Relaxed surfaces of NbIrNi4CuTe2 (C2/m)

Miller indices refer to the conventional cell with roughly a = 20.0 Å, b = 3.8 Å, c = 7.6 Å, beta = 101.8°. A slab's termination, or an adsorbate's site, needn't be the most stable one. Unless it was free, the lattice is the bulk crystal's, which may come from another functional.

A (100) slab (4 Cu, 4 Ir, 4 Nb, 16 Ni and 8 Te atoms), relaxed in r2SCAN:
36
Lattice="3.8123 0 0 0 7.6042 0 0 0 31.6438" pbc="T T F"
Te 1.906 1.591 7.38
Te 1.906 5.483 7.377
Cu 0 3.536 7.601
Ni 0 1.587 9.132
Ni 0 5.488 9.128
Ni 1.906 7.338 9.12
Ni 1.906 3.538 9.151
Ir 1.906 1.634 10.944
Nb 0 3.536 10.946
Ir 1.906 5.439 10.938
Nb 0 7.34 10.944
Ni 0 5.446 12.744
Ni 1.906 7.331 12.737
Ni 0 1.626 12.766
Ni 1.906 3.54 12.765
Te 1.906 1.551 14.46
Cu 0 3.557 14.49
Te 1.906 5.509 14.451
Cu 1.906 1.46 17.154
Te 0 3.466 17.184
Te 0 7.113 17.193
Ni 0 1.477 18.879
Ni 1.906 3.391 18.877
Ni 0 5.291 18.907
Ni 1.906 7.176 18.9
Nb 1.906 1.482 20.698
Ir 0 3.384 20.7
Nb 1.906 5.282 20.699
Ir 0 7.183 20.706
Ni 0 1.48 22.493
Ni 1.906 3.431 22.512
Ni 0 5.284 22.523
Ni 1.906 7.134 22.516
Cu 1.906 1.482 24.042
Te 0 3.427 24.264
Te 0 7.139 24.266
